Relaxed structures: Pca21 ZrO2(100) on Pmc21 ScAlN2(010) [wurtzite (10-10)]

2 cells of ZrO2(100) on 3 of ScAlN2(010), with [010] along [001]; the film is strained by −2.0% and −2.6% in the plane and +1.9% along its normal. The learned potential PET-MAD placed the film on the substrate, for up to three pairs of terminations. DFT then relaxed up to 6 Å on each side of the interface, with the rest of the substrate held and the rest of the film rigid, and the same atoms of each slab alone.

The interface (24 Al, 48 N, 56 O, 24 Sc and 28 Zr atoms), relaxed in r2SCAN+rVV10:
180
Lattice="0 4.9339 0 -9.9652 0 0 0 0 56" pbc="T T F"
N -6.65 2.862 7.24
N -3.328 2.862 7.24
N -0.006 2.862 7.24
Sc -6.649 4.903 7.215
Sc -3.328 4.903 7.215
Sc -0.006 4.903 7.215
Al -8.311 2.433 8.077
Al -4.989 2.433 8.077
Al -1.668 2.433 8.077
N -8.311 0.511 8.221
N -4.989 0.511 8.221
N -1.667 0.511 8.221
N -8.31 2.97 9.891
N -4.988 2.97 9.891
N -1.666 2.97 9.891
Al -8.309 4.844 10.011
Al -4.988 4.844 10.011
Al -1.666 4.844 10.011
N -6.648 0.309 10.916
N -3.326 0.309 10.916
N -0.005 0.309 10.916
Sc -6.647 2.473 10.963
Sc -3.325 2.473 10.963
Sc -0.004 2.473 10.963
Sc -6.644 0.003 13.032
Sc -3.322 0.003 13.032
Sc 0 0.003 13.032
N -6.644 2.775 13.08
N -3.322 2.775 13.08
N 0 2.775 13.08
Al -8.304 2.375 14.007
Al -4.983 2.375 14.007
Al -1.661 2.375 14.007
N -8.304 0.497 14.126
N -4.983 0.497 14.126
N -1.661 0.497 14.126
N -8.304 2.964 15.778
N -4.983 2.964 15.778
N -1.661 2.964 15.778
Al -8.304 4.842 15.897
Al -4.983 4.842 15.897
Al -1.661 4.842 15.897
N -6.644 0.308 16.825
N -3.322 0.308 16.825
N 0 0.308 16.825
Sc -6.644 2.47 16.872
Sc -3.322 2.47 16.872
Sc 0 2.47 16.872
Sc -6.644 0.003 18.948
Sc -3.322 0.003 18.948
Sc 0 0.003 18.948
N -6.644 2.775 18.996
N -3.322 2.775 18.996
N 0 2.775 18.996
Al -8.304 2.375 19.923
Al -4.983 2.375 19.923
Al -1.661 2.375 19.923
N -8.304 0.497 20.042
N -4.983 0.497 20.042
N -1.661 0.497 20.042
N -8.304 2.964 21.694
N -4.983 2.964 21.694
N -1.661 2.964 21.694
Al -8.304 4.842 21.813
Al -4.983 4.842 21.813
Al -1.661 4.842 21.813
N -6.644 0.308 22.74
N -3.322 0.308 22.74
N 0 0.308 22.74
Sc -6.644 2.47 22.788
Sc -3.322 2.47 22.788
Sc 0 2.47 22.788
Sc -9.963 0.005 24.839
Sc -3.342 0.014 24.877
N -9.96 2.781 24.878
N -6.598 2.768 24.904
N -3.338 2.788 24.906
Sc -6.592 4.929 24.863
Al -8.29 2.356 25.77
Al -1.663 2.401 25.804
N -8.267 0.475 25.881
N -1.674 0.526 25.905
Al -4.96 2.377 25.881
N -4.974 0.493 26.065
N -8.307 2.925 27.517
N -1.661 3.042 27.552
N -4.949 2.949 27.677
Al -8.351 4.806 27.651
Al -1.593 4.923 27.693
Al -4.959 4.837 27.852
N -9.918 0.429 28.497
Sc -6.691 2.481 28.632
Sc -0.008 2.482 28.653
N -6.75 0.111 28.791
N -3.236 0.405 28.755
Sc -3.217 2.562 28.751
O -1.583 2 30.402
O -8.959 3.462 30.363
O -3.886 3.485 30.525
O -6.684 2.039 30.641
Zr -7.659 0.114 30.817
Zr -2.724 0.241 30.916
Zr -0.228 2.705 31.753
Zr -5.234 2.755 31.795
O -8.999 1.081 32.111
O -4.015 1.113 32.132
O -1.413 4.311 32.339
O -6.389 4.407 32.291
O -8.918 3.68 33.164
O -3.969 3.713 33.227
O -6.263 1.837 33.441
O -1.339 1.77 33.366
Zr -0.008 0.293 33.934
Zr -4.997 0.315 34.019
Zr -2.553 2.932 34.444
Zr -7.574 2.913 34.465
O -9.164 1.779 35.039
O -4.138 1.788 35.056
O -6.239 4.295 35.373
O -1.242 4.293 35.358
O -8.715 4.222 35.75
O -3.733 4.226 35.761
O -6.815 1.959 36.239
O -1.833 1.959 36.239
Zr -9.941 2.912 36.759
Zr -4.958 2.912 36.759
Zr -7.45 0.257 37.11
Zr -2.468 0.257 37.11
O -9.309 1.206 37.628
O -4.327 1.206 37.628
O -6.21 3.836 38.19
O -1.227 3.836 38.19
O -8.7 3.836 38.367
O -3.717 3.836 38.367
O -6.819 1.205 38.929
O -1.837 1.205 38.929
Zr -9.942 0.256 39.447
Zr -4.96 0.256 39.447
Zr -7.449 2.913 39.797
Zr -2.466 2.913 39.797
O -9.306 1.958 40.316
O -4.323 1.958 40.316
O -6.198 4.262 40.879
O -1.216 4.262 40.879
O -8.688 4.262 41.052
O -3.706 4.262 41.052
O -6.815 1.959 41.614
O -1.833 1.959 41.614
Zr -9.941 2.912 42.133
Zr -4.958 2.912 42.133
Zr -7.45 0.257 42.485
Zr -2.468 0.257 42.485
O -9.309 1.206 43.003
O -4.327 1.206 43.003
O -6.213 3.84 43.519
O -1.231 3.84 43.519
O -8.704 3.85 43.804
O -3.722 3.85 43.804
O -6.767 1.232 44.273
O -1.784 1.232 44.273
Zr -4.984 0.263 44.841
Zr -0.001 0.263 44.841
Zr -7.461 2.884 45.163
Zr -2.478 2.884 45.163
O -9.178 1.859 45.763
O -4.196 1.859 45.763
O -6.217 4.191 46.138
O -1.234 4.191 46.138
O -8.706 4.18 46.632
O -3.724 4.18 46.632
O -6.606 1.823 46.928
O -1.624 1.823 46.928
Zr -5.032 2.871 47.614
Zr -0.049 2.871 47.614
Zr -7.464 0.306 47.82
Zr -2.482 0.306 47.82
O -8.87 1.558 48.59
O -3.887 1.558 48.59
O -6.18 4.08 48.782
O -1.198 4.08 48.782

The strained slab of Pca21 ZrO2(100) alone (56 O and 28 Zr atoms), relaxed in r2SCAN+rVV10:
84
Lattice="0 4.9339 0 -9.9652 0 0 0 0 32" pbc="T T F"
O -8.678 4.039 6.844
O -3.695 4.039 6.844
O -6.394 1.631 7.039
O -1.411 1.631 7.039
Zr -9.956 2.872 7.796
Zr -4.974 2.871 7.796
Zr -7.528 0.308 8.002
Zr -2.545 0.308 8.002
O -9.096 1.362 8.694
O -4.113 1.362 8.694
O -6.213 3.939 8.981
O -1.231 3.939 8.981
O -8.711 3.926 9.485
O -3.728 3.926 9.485
O -6.692 1.323 9.861
O -1.709 1.323 9.861
Zr -9.955 0.299 10.457
Zr -4.972 0.299 10.457
Zr -7.478 2.917 10.781
Zr -2.495 2.917 10.781
O -9.263 1.951 11.348
O -4.281 1.951 11.348
O -6.214 4.262 11.816
O -1.231 4.262 11.816
O -8.708 4.277 12.102
O -3.725 4.277 12.102
O -6.821 1.972 12.619
O -1.838 1.972 12.619
Zr -9.946 2.926 13.138
Zr -4.963 2.926 13.138
Zr -7.456 0.271 13.49
Zr -2.473 0.271 13.49
O -9.315 1.22 14.008
O -4.332 1.22 14.008
O -6.215 3.85 14.569
O -1.232 3.85 14.569
O -8.705 3.85 14.746
O -3.723 3.85 14.746
O -6.825 1.219 15.308
O -1.842 1.219 15.308
Zr -9.948 0.269 15.826
Zr -4.965 0.269 15.826
Zr -7.454 2.927 16.176
Zr -2.472 2.927 16.176
O -9.311 1.971 16.696
O -4.329 1.971 16.696
O -6.204 4.276 17.259
O -1.221 4.276 17.259
O -8.694 4.276 17.431
O -3.711 4.276 17.431
O -6.821 1.972 17.993
O -1.838 1.972 17.993
Zr -9.946 2.926 18.512
Zr -4.963 2.926 18.512
Zr -7.456 0.271 18.864
Zr -2.473 0.271 18.864
O -9.315 1.22 19.382
O -4.332 1.22 19.382
O -6.219 3.854 19.898
O -1.236 3.854 19.898
O -8.71 3.864 20.183
O -3.727 3.864 20.183
O -6.772 1.245 20.652
O -1.79 1.245 20.652
Zr -4.989 0.277 21.22
Zr -0.007 0.277 21.22
Zr -7.466 2.898 21.543
Zr -2.484 2.898 21.543
O -9.184 1.873 22.142
O -4.201 1.873 22.142
O -6.222 4.205 22.518
O -1.24 4.205 22.518
O -8.712 4.194 23.012
O -3.729 4.194 23.012
O -6.612 1.837 23.308
O -1.629 1.837 23.308
Zr -5.037 2.885 23.993
Zr -0.055 2.885 23.993
Zr -7.47 0.32 24.199
Zr -2.487 0.32 24.199
O -8.875 1.572 24.969
O -3.892 1.572 24.969
O -6.186 4.094 25.161
O -1.203 4.094 25.161
